Relaxed structures from a DFT study of N on O's site next to N on O's site in In2O3 (Ia-3)

They can include metastable forms and reference structures, such as a clean host or a free molecule. Learned potentials proposed many of the starting structures, and made any amorphous part.

A periodic cell (In64N2O94, charge +1, net moment 1 μB), relaxed in DD-r2SCAN (23.2% exact exchange):
160
Lattice="-10.079 0 10.079 -10.079 0 -10.079 0 -10.079 -10.079" pbc="T T T"
O -8.88 -8.983 -16.687
O -11.633 -8.884 -16.224
In -10.08 -7.559 -15.472
In -7.554 -9.75 -15.136
O -13.57 -8.887 -14.022
O -8.98 -8.514 -13.925
O -11.18 -6.604 -13.925
O -6.222 -8.984 -13.583
In -12.639 -7.552 -12.627
In -7.52 -7.566 -12.628
In -10.432 -5.017 -12.618
O -11.298 -9.009 -11.559
O -8.861 -6.11 -11.56
O -14.032 -8.535 -11.288
O -3.946 -8.527 -11.264
O -6.127 -6.583 -11.288
O -11.19 -3.491 -11.272
O -8.506 -8.887 -11.236
O -11.653 -6.231 -11.236
In -10.08 -7.559 -10.63
In -12.688 -9.798 -10.133
In -2.525 -9.743 -10.07
In -7.472 -5.32 -10.133
In -12.606 -4.69 -10.088
In -5.061 -7.577 -9.738
In -15.099 -7.541 -9.738
In -10.087 -2.542 -9.732
O -16.615 -8.903 -8.971
O -6.606 -8.904 -8.983
O -13.554 -6.214 -8.983
O -3.544 -6.216 -8.971
O -8.553 -3.984 -8.966
O -11.632 -1.191 -8.972
O -1.113 -8.521 -8.874
O -14.018 -3.479 -8.89
O -13.808 -8.953 -8.539
O -3.859 -8.969 -8.522
N -10.6 -8.028 -8.541
N -9.559 -7.091 -8.542
O -6.351 -6.165 -8.539
O -16.301 -6.149 -8.522
O -11.288 -3.929 -8.52
O -8.889 -1.158 -8.515
In -15.432 -10.076 -7.567
In -17.626 -7.56 -7.56
In -2.533 -7.558 -7.561
In -14.78 -5.03 -7.557
In -4.728 -5.043 -7.568
In -12.607 -2.516 -7.557
In -7.564 -2.548 -7.555
In -10.418 -0.009 -7.56
In -10.35 -10.054 -7.515
In -7.61 -7.641 -7.534
In -12.549 -7.477 -7.533
In -9.809 -5.064 -7.515
O -1.2 -6.135 -6.608
O -6.238 -3.95 -6.606
O -16.315 -3.94 -6.6
O -13.923 -1.099 -6.599
O -8.861 -9.038 -6.448
O -11.298 -6.08 -6.448
O -16.21 -8.533 -6.242
O -6.135 -8.533 -6.236
O -14.024 -6.585 -6.236
O -3.949 -6.586 -6.242
O -3.492 -3.84 -6.159
O -8.981 -3.496 -6.234
O -11.183 -1.558 -6.224
O -6.588 -1.2 -6.159
O -11.633 -8.87 -6.136
O -18.605 -6.234 -6.144
O -8.526 -6.248 -6.136
O -13.571 -3.84 -6.134
In -15.119 -2.52 -5.387
In -5.04 -2.52 -5.385
In -10.08 -7.559 -5.312
In -2.526 -5.369 -5.057
In -7.534 -9.762 -4.986
In -12.625 -5.357 -4.986
In -17.641 -4.701 -5.048
In -7.57 -4.713 -5.038
In -12.598 -0.338 -5.048
In -15.102 -7.572 -4.713
In -5.057 -7.546 -4.713
In -10.08 -2.527 -4.702
O -13.553 -8.887 -3.924
O -16.669 -6.231 -3.943
O -6.606 -6.232 -3.924
O -11.631 -3.839 -3.913
O -1.56 -3.845 -3.947
O -16.227 -3.482 -3.858
O -6.15 -3.486 -3.863
O -14.011 -1.558 -3.857
O -3.931 -1.554 -3.863
O -8.521 -1.194 -3.947
O -8.977 -8.522 -3.781
O -11.182 -6.595 -3.781
O -6.229 -8.96 -3.476
O -13.931 -6.158 -3.476
O -3.859 -6.135 -3.504
O -18.965 -3.95 -3.475
O -8.894 -3.934 -3.478
O -11.274 -1.089 -3.476
In -15.439 -5.026 -2.553
In -14.799 -0.013 -2.553
In -12.596 -7.561 -2.491
In -7.563 -7.557 -2.491
In -10.415 -5.035 -2.488
In -5.388 -5.035 -2.524
In -17.641 -2.51 -2.531
In -12.597 -2.529 -2.531
In -7.554 -2.525 -2.527
In -2.526 -2.515 -2.527
In -9.727 -0.023 -2.539
In -4.692 -0.004 -2.524
O -13.924 -3.941 -1.56
O -3.851 -3.934 -1.566
O -16.314 -1.099 -1.56
O -6.23 -1.105 -1.566
O -11.272 -8.977 -1.531
O -8.887 -6.142 -1.531
O -6.134 -6.592 -1.185
O -11.189 -3.462 -1.172
O -19.049 -1.577 -1.172
O -8.97 -1.548 -1.193
O -8.519 -8.896 -1.061
O -11.64 -6.223 -1.061
O -16.65 -3.818 -1.133
O -6.598 -3.847 -1.108
O -13.588 -1.221 -1.133
O -3.483 -1.192 -1.107
In -10.08 -7.559 -0.319
In -15.119 -2.52 -0.346
In -5.04 -2.52 -0.343
In -7.555 -5.375 0.009
In -12.606 -4.689 0.014
In -17.633 -0.351 0.014
In -7.553 -0.35 -0.009
In -10.072 -2.497 0.347
O -8.528 -3.848 1.108
O -11.606 -1.055 1.113
O -8.967 -6.597 1.205
O -14.011 -3.464 1.19
O -16.228 -1.575 1.19
O -6.141 -1.559 1.189
O -11.271 -3.881 1.564
O -8.872 -1.11 1.559
In -9.741 -5.031 2.519
In -12.595 -2.491 2.524
In -7.553 -2.523 2.522
In -5.38 -0.009 2.522
O -13.922 -1.089 3.474
O -11.178 -1.543 3.844
O -8.976 -3.481 3.855
O -6.589 -1.199 3.945
In -12.589 -0.327 5.041
In -10.08 -2.513 5.377
O -8.529 -1.2 6.166
O -11.266 -1.106 6.601
In -9.745 -0.005 7.59

A periodic cell (In64N2O94, charge +3, net moment 1 μB), relaxed in r2SCAN:
160
Lattice="-10.1569 0 10.1569 -10.1569 0 -10.1569 0 -10.1569 -10.1569" pbc="T T T"
O -8.948 -9.052 -16.805
O -11.723 -8.954 -16.345
In -10.158 -7.617 -15.58
In -7.611 -9.822 -15.255
O -13.68 -8.966 -14.124
O -9.049 -8.57 -14.004
O -11.268 -6.664 -14
O -6.26 -9.059 -13.687
In -12.783 -7.611 -12.734
In -7.54 -7.626 -12.73
In -10.531 -5.015 -12.73
O -11.407 -9.118 -11.66
O -8.909 -6.101 -11.665
O -14.141 -8.611 -11.362
O -3.973 -8.593 -11.37
O -6.174 -6.629 -11.363
O -8.566 -8.938 -11.312
O -11.769 -6.28 -11.319
O -11.291 -3.523 -11.348
In -10.171 -7.595 -11.005
In -12.806 -9.901 -10.205
In -2.538 -9.815 -10.157
In -7.5 -5.339 -10.204
In -12.72 -4.723 -10.157
In -15.234 -7.599 -9.829
In -5.083 -7.643 -9.824
In -10.173 -2.547 -9.82
O -16.747 -8.973 -9.041
O -6.678 -8.956 -9.028
O -13.63 -6.294 -9.026
O -3.566 -6.267 -9.043
O -8.651 -4.067 -9
O -14.127 -3.511 -8.965
O -11.722 -1.197 -9.042
O -1.124 -8.588 -8.946
N -10.502 -8.179 -8.701
N -9.631 -7.381 -8.725
O -13.925 -9.029 -8.599
O -3.896 -9.043 -8.598
O -16.416 -6.198 -8.601
O -6.393 -6.221 -8.595
O -11.382 -3.947 -8.582
O -8.957 -1.183 -8.584
In -17.764 -7.615 -7.617
In -2.551 -7.623 -7.617
In -4.748 -5.08 -7.624
In -14.907 -5.049 -7.626
In -7.601 -2.554 -7.621
In -12.716 -2.514 -7.62
In -10.495 -0.008 -7.616
In -7.514 -7.684 -7.495
In -12.822 -7.579 -7.497
In -9.919 -4.935 -7.467
O -6.29 -3.985 -6.665
O -11.389 -6.203 -6.626
O -1.209 -6.184 -6.646
O -16.437 -3.972 -6.643
O -14.031 -1.114 -6.643
O -8.91 -9.081 -6.547
O -11.703 -8.968 -6.302
O -16.329 -8.593 -6.289
O -3.984 -6.643 -6.29
O -8.629 -6.266 -6.31
O -11.267 -1.576 -6.272
O -6.134 -8.64 -6.245
O -14.177 -6.601 -6.243
O -18.748 -6.282 -6.189
O -13.662 -3.876 -6.197
O -3.524 -3.871 -6.207
O -9.023 -3.469 -6.241
O -6.637 -1.21 -6.203
In -10.154 -7.631 -5.384
In -15.234 -2.544 -5.423
In -5.079 -2.542 -5.426
In -2.549 -5.413 -5.1
In -17.78 -4.738 -5.086
In -7.616 -4.735 -5.076
In -12.692 -0.341 -5.086
In -7.582 -9.855 -5.016
In -12.719 -5.395 -5.038
In -15.236 -7.63 -4.725
In -5.083 -7.606 -4.729
In -10.161 -2.52 -4.71
O -13.637 -8.949 -3.99
O -16.795 -6.272 -3.964
O -6.685 -6.29 -3.992
O -11.712 -3.878 -3.957
O -1.591 -3.875 -3.975
O -8.572 -1.199 -3.97
O -11.272 -6.641 -3.881
O -16.357 -3.508 -3.887
O -6.195 -3.515 -3.894
O -14.113 -1.576 -3.889
O -3.968 -1.565 -3.892
O -9.048 -8.591 -3.85
O -6.28 -9.027 -3.493
O -14.031 -6.207 -3.502
O -3.903 -6.176 -3.533
O -19.112 -3.974 -3.501
O -8.958 -3.963 -3.51
O -11.361 -1.102 -3.497
In -15.549 -5.058 -2.576
In -12.697 -2.561 -2.556
In -17.773 -2.524 -2.553
In -9.788 -0.051 -2.566
In -14.919 -0.026 -2.576
In -12.686 -7.618 -2.526
In -7.631 -7.62 -2.52
In -10.49 -5.076 -2.52
In -5.442 -5.07 -2.547
In -7.605 -2.545 -2.543
In -2.557 -2.532 -2.543
In -4.721 -0.008 -2.544
O -11.358 -9.037 -1.557
O -8.96 -6.197 -1.556
O -14.031 -3.972 -1.574
O -3.885 -3.972 -1.576
O -16.44 -1.11 -1.572
O -6.278 -1.105 -1.576
O -6.187 -6.642 -1.214
O -11.273 -3.489 -1.191
O -19.197 -1.595 -1.186
O -9.028 -1.551 -1.191
O -8.59 -8.969 -1.088
O -11.726 -6.269 -1.102
O -6.653 -3.877 -1.118
O -16.778 -3.838 -1.141
O -13.691 -1.242 -1.144
O -3.508 -1.202 -1.116
In -15.234 -2.54 -0.353
In -5.081 -2.54 -0.355
In -10.158 -7.618 -0.324
In -7.622 -5.419 0
In -12.7 -4.734 0.002
In -7.6 -0.353 -0.002
In -17.771 -0.35 0.004
In -10.145 -2.533 0.338
O -8.593 -3.884 1.116
O -9.033 -6.649 1.211
O -14.122 -3.498 1.192
O -16.353 -1.587 1.193
O -6.187 -1.573 1.192
O -11.669 -1.031 1.153
O -11.36 -3.905 1.57
O -8.929 -1.136 1.575
In -9.82 -5.071 2.541
In -7.597 -2.565 2.538
In -12.715 -2.527 2.531
In -15.572 -0.006 2.536
In -5.406 -0.036 2.532
In -10.388 -0.142 2.694
O -14.029 -1.098 3.492
O -9.046 -3.502 3.885
O -11.297 -1.609 3.916
O -6.643 -1.213 3.967
In -12.704 -0.347 5.082
In -10.153 -2.554 5.443
O -8.603 -1.206 6.212
O -11.358 -1.115 6.649
In -9.825 -0.004 7.644

A periodic cell (In64N2O94, charge +2, net moment 2 μB), relaxed in r2SCAN:
160
Lattice="-10.1569 0 10.1569 -10.1569 0 -10.1569 0 -10.1569 -10.1569" pbc="T T T"
O -8.948 -9.052 -16.819
O -11.725 -8.955 -16.352
In -10.158 -7.618 -15.595
In -7.612 -9.824 -15.257
O -13.678 -8.962 -14.129
O -9.047 -8.578 -14.032
O -11.269 -6.658 -14.033
O -6.265 -9.055 -13.688
In -12.75 -7.612 -12.736
In -7.565 -7.623 -12.736
In -10.521 -5.043 -12.727
O -11.395 -9.098 -11.676
O -8.92 -6.138 -11.676
O -14.138 -8.602 -11.37
O -3.976 -8.593 -11.354
O -6.177 -6.634 -11.371
O -11.28 -3.523 -11.351
O -8.564 -8.954 -11.331
O -11.75 -6.281 -11.331
In -10.157 -7.618 -10.84
In -12.789 -9.878 -10.218
In -2.544 -9.818 -10.15
In -7.526 -5.357 -10.218
In -12.704 -4.731 -10.161
In -15.216 -7.597 -9.817
In -5.1 -7.638 -9.818
In -10.167 -2.56 -9.811
O -16.739 -8.973 -9.042
O -6.687 -8.953 -9.031
O -13.628 -6.282 -9.03
O -3.577 -6.262 -9.041
O -8.634 -4.05 -9.012
O -14.123 -3.513 -8.961
O -11.722 -1.202 -9.041
O -1.128 -8.588 -8.946
N -10.635 -8.053 -8.684
N -9.68 -7.183 -8.684
O -13.908 -9.021 -8.599
O -3.902 -9.038 -8.592
O -16.414 -6.197 -8.592
O -6.408 -6.214 -8.599
O -11.371 -3.962 -8.578
O -8.957 -1.179 -8.582
In -17.759 -7.616 -7.62
In -2.556 -7.619 -7.62
In -14.895 -5.062 -7.615
In -4.759 -5.078 -7.624
In -7.61 -2.562 -7.616
In -12.708 -2.529 -7.616
In -10.498 -0.01 -7.619
In -7.597 -7.672 -7.535
In -12.718 -7.563 -7.536
In -9.89 -5.029 -7.511
O -1.21 -6.183 -6.663
O -16.437 -3.967 -6.65
O -6.286 -3.982 -6.657
O -14.035 -1.112 -6.65
O -8.929 -9.074 -6.544
O -11.386 -6.162 -6.544
O -16.331 -8.596 -6.29
O -6.169 -8.609 -6.261
O -14.146 -6.625 -6.261
O -3.984 -6.64 -6.29
O -9.036 -3.497 -6.259
O -11.27 -1.575 -6.273
O -11.714 -8.962 -6.225
O -18.746 -6.28 -6.195
O -8.601 -6.273 -6.225
O -13.668 -3.874 -6.186
O -3.521 -3.87 -6.207
O -6.637 -1.209 -6.207
In -10.158 -7.618 -5.361
In -15.236 -2.539 -5.427
In -5.079 -2.539 -5.424
In -2.547 -5.412 -5.1
In -17.778 -4.736 -5.088
In -7.618 -4.737 -5.065
In -12.694 -0.342 -5.088
In -7.594 -9.839 -5.024
In -12.721 -5.396 -5.024
In -15.226 -7.632 -4.736
In -5.089 -7.603 -4.736
In -10.159 -2.533 -4.724
O -13.648 -8.954 -3.963
O -16.794 -6.273 -3.973
O -6.668 -6.282 -3.963
O -1.582 -3.876 -3.974
O -8.576 -1.203 -3.974
O -11.716 -3.874 -3.946
O -16.356 -3.506 -3.889
O -6.194 -3.511 -3.888
O -14.116 -1.573 -3.889
O -3.964 -1.568 -3.888
O -9.044 -8.591 -3.835
O -11.271 -6.644 -3.835
O -6.279 -9.028 -3.498
O -14.036 -6.208 -3.498
O -3.894 -6.18 -3.531
O -19.112 -3.975 -3.503
O -8.961 -3.96 -3.501
O -11.36 -1.103 -3.504
In -15.556 -5.06 -2.574
In -12.696 -2.553 -2.553
In -17.776 -2.526 -2.553
In -14.916 -0.018 -2.574
In -9.794 -0.035 -2.57
In -12.692 -7.617 -2.511
In -7.623 -7.618 -2.511
In -10.493 -5.073 -2.508
In -5.431 -5.073 -2.541
In -7.608 -2.542 -2.54
In -2.55 -2.537 -2.54
In -4.727 -0.006 -2.541
O -14.034 -3.969 -1.573
O -3.881 -3.97 -1.572
O -16.438 -1.109 -1.573
O -6.277 -1.109 -1.572
O -11.358 -9.041 -1.549
O -8.957 -6.195 -1.548
O -6.182 -6.643 -1.198
O -11.277 -3.485 -1.182
O -19.195 -1.594 -1.181
O -9.035 -1.555 -1.194
O -8.587 -8.968 -1.079
O -11.728 -6.267 -1.079
O -6.649 -3.876 -1.114
O -16.782 -3.844 -1.142
O -13.689 -1.234 -1.142
O -3.509 -1.202 -1.114
In -15.236 -2.539 -0.352
In -10.158 -7.618 -0.321
In -5.079 -2.539 -0.345
In -7.615 -5.417 0.007
In -12.704 -4.726 0.01
In -17.768 -0.353 0.01
In -7.611 -0.348 -0.004
In -10.148 -2.518 0.346
O -8.593 -3.877 1.116
O -11.681 -1.028 1.144
O -9.031 -6.648 1.211
O -14.119 -3.49 1.197
O -16.353 -1.588 1.197
O -6.193 -1.565 1.196
O -11.358 -3.899 1.575
O -8.945 -1.117 1.58
In -9.817 -5.068 2.538
In -12.705 -2.516 2.541
In -7.608 -2.549 2.541
In -15.557 0 2.533
In -5.42 -0.016 2.542
In -10.426 -0.05 2.646
O -14.029 -1.097 3.5
O -9.045 -3.504 3.885
O -11.279 -1.581 3.897
O -6.647 -1.204 3.971
In -12.697 -0.342 5.091
In -10.156 -2.545 5.433
O -8.6 -1.204 6.212
O -11.355 -1.119 6.656
In -9.822 -0.005 7.649

A periodic cell (In64N2O94, charge +1, net moment 1 μB), relaxed in r2SCAN:
160
Lattice="-10.1569 0 10.1569 -10.1569 0 -10.1569 0 -10.1569 -10.1569" pbc="T T T"
O -8.95 -9.051 -16.817
O -11.724 -8.954 -16.351
In -10.158 -7.618 -15.592
In -7.612 -9.825 -15.253
O -13.674 -8.957 -14.129
O -9.047 -8.58 -14.034
O -11.268 -6.656 -14.034
O -6.269 -9.051 -13.686
In -12.736 -7.611 -12.724
In -7.58 -7.624 -12.725
In -10.514 -5.055 -12.716
O -11.385 -9.078 -11.652
O -8.93 -6.157 -11.652
O -14.14 -8.599 -11.374
O -6.176 -6.636 -11.374
O -11.278 -3.517 -11.358
O -8.572 -8.957 -11.322
O -3.975 -8.591 -11.349
O -11.742 -6.279 -11.322
In -10.157 -7.617 -10.712
In -12.788 -9.872 -10.211
In -7.527 -5.363 -10.211
In -12.704 -4.724 -10.166
In -2.545 -9.818 -10.148
In -15.216 -7.6 -9.812
In -5.1 -7.635 -9.812
In -10.165 -2.562 -9.807
O -6.657 -8.976 -9.052
O -13.659 -6.259 -9.052
O -16.747 -8.973 -9.039
O -3.569 -6.263 -9.039
O -8.617 -4.016 -9.034
O -14.125 -3.504 -8.96
O -11.722 -1.199 -9.04
O -1.124 -8.586 -8.944
O -13.92 -9.02 -8.602
O -3.89 -9.037 -8.587
N -10.681 -8.092 -8.609
N -9.634 -7.144 -8.61
O -16.425 -6.199 -8.587
O -6.395 -6.215 -8.603
O -11.373 -3.957 -8.585
O -8.959 -1.169 -8.58
In -15.552 -10.155 -7.626
In -10.431 -10.131 -7.574
In -7.671 -7.701 -7.594
In -17.763 -7.618 -7.619
In -2.552 -7.617 -7.619
In -12.644 -7.534 -7.594
In -14.893 -5.069 -7.615
In -9.884 -5.105 -7.575
In -4.763 -5.081 -7.626
In -7.622 -2.569 -7.614
In -12.704 -2.535 -7.615
In -10.499 -0.009 -7.618
O -1.208 -6.184 -6.66
O -16.44 -3.97 -6.652
O -6.284 -3.98 -6.656
O -14.032 -1.109 -6.652
O -8.932 -9.106 -6.497
O -11.383 -6.129 -6.496
O -16.337 -8.598 -6.289
O -6.185 -8.597 -6.283
O -14.13 -6.638 -6.283
O -3.978 -6.637 -6.288
O -9.05 -3.524 -6.282
O -11.271 -1.571 -6.271
O -11.725 -8.939 -6.185
O -18.747 -6.281 -6.193
O -8.591 -6.296 -6.185
O -13.674 -3.871 -6.184
O -3.517 -3.87 -6.209
O -6.641 -1.208 -6.209
In -10.158 -7.618 -5.351
In -15.236 -2.539 -5.431
In -5.079 -2.539 -5.428
In -2.546 -5.411 -5.096
In -17.778 -4.737 -5.087
In -7.628 -4.749 -5.077
In -12.695 -0.341 -5.087
In -7.592 -9.836 -5.025
In -12.723 -5.4 -5.025
In -15.219 -7.631 -4.749
In -5.096 -7.604 -4.749
In -10.157 -2.546 -4.738
O -13.657 -8.957 -3.952
O -16.799 -6.278 -3.972
O -6.659 -6.279 -3.952
O -1.574 -3.875 -3.976
O -8.585 -1.203 -3.976
O -11.721 -3.871 -3.942
O -16.355 -3.507 -3.89
O -6.199 -3.512 -3.894
O -14.117 -1.571 -3.889
O -3.96 -1.566 -3.894
O -9.044 -8.588 -3.811
O -11.272 -6.647 -3.811
O -6.275 -9.027 -3.502
O -14.04 -6.208 -3.502
O -3.89 -6.184 -3.529
O -19.113 -3.979 -3.502
O -8.964 -3.963 -3.504
O -11.359 -1.1 -3.502
In -15.56 -5.064 -2.573
In -17.778 -2.529 -2.551
In -12.694 -2.549 -2.551
In -14.913 -0.014 -2.573
In -9.802 -0.023 -2.559
In -12.694 -7.619 -2.509
In -7.621 -7.616 -2.509
In -10.496 -5.074 -2.507
In -5.43 -5.074 -2.543
In -7.612 -2.544 -2.547
In -2.546 -2.534 -2.547
In -4.728 -0.004 -2.544
O -14.033 -3.97 -1.573
O -3.882 -3.963 -1.579
O -16.439 -1.109 -1.573
O -6.276 -1.115 -1.579
O -11.358 -9.045 -1.544
O -8.958 -6.191 -1.544
O -6.184 -6.644 -1.192
O -11.277 -3.488 -1.18
O -19.195 -1.591 -1.18
O -9.037 -1.562 -1.201
O -8.584 -8.966 -1.07
O -11.731 -6.269 -1.07
O -6.65 -3.878 -1.118
O -16.78 -3.849 -1.145
O -13.692 -1.229 -1.145
O -3.508 -1.2 -1.117
In -15.236 -2.539 -0.351
In -10.158 -7.618 -0.322
In -5.079 -2.539 -0.347
In -7.614 -5.417 0.009
In -12.703 -4.724 0.014
In -17.769 -0.355 0.014
In -7.612 -0.354 -0.009
In -10.15 -2.516 0.35
O -8.593 -3.879 1.117
O -11.699 -1.062 1.122
O -9.035 -6.649 1.214
O -14.118 -3.489 1.198
O -16.355 -1.589 1.198
O -6.191 -1.574 1.197
O -11.356 -3.909 1.577
O -8.942 -1.121 1.572
In -9.816 -5.069 2.538
In -12.693 -2.509 2.543
In -7.611 -2.543 2.542
In -5.422 -0.009 2.542
O -14.031 -1.099 3.501
O -9.044 -3.507 3.886
O -11.266 -1.555 3.875
O -6.641 -1.207 3.973
In -12.687 -0.329 5.08
In -10.158 -2.532 5.419
O -8.594 -1.207 6.215
O -11.352 -1.116 6.653
In -9.819 -0.004 7.649
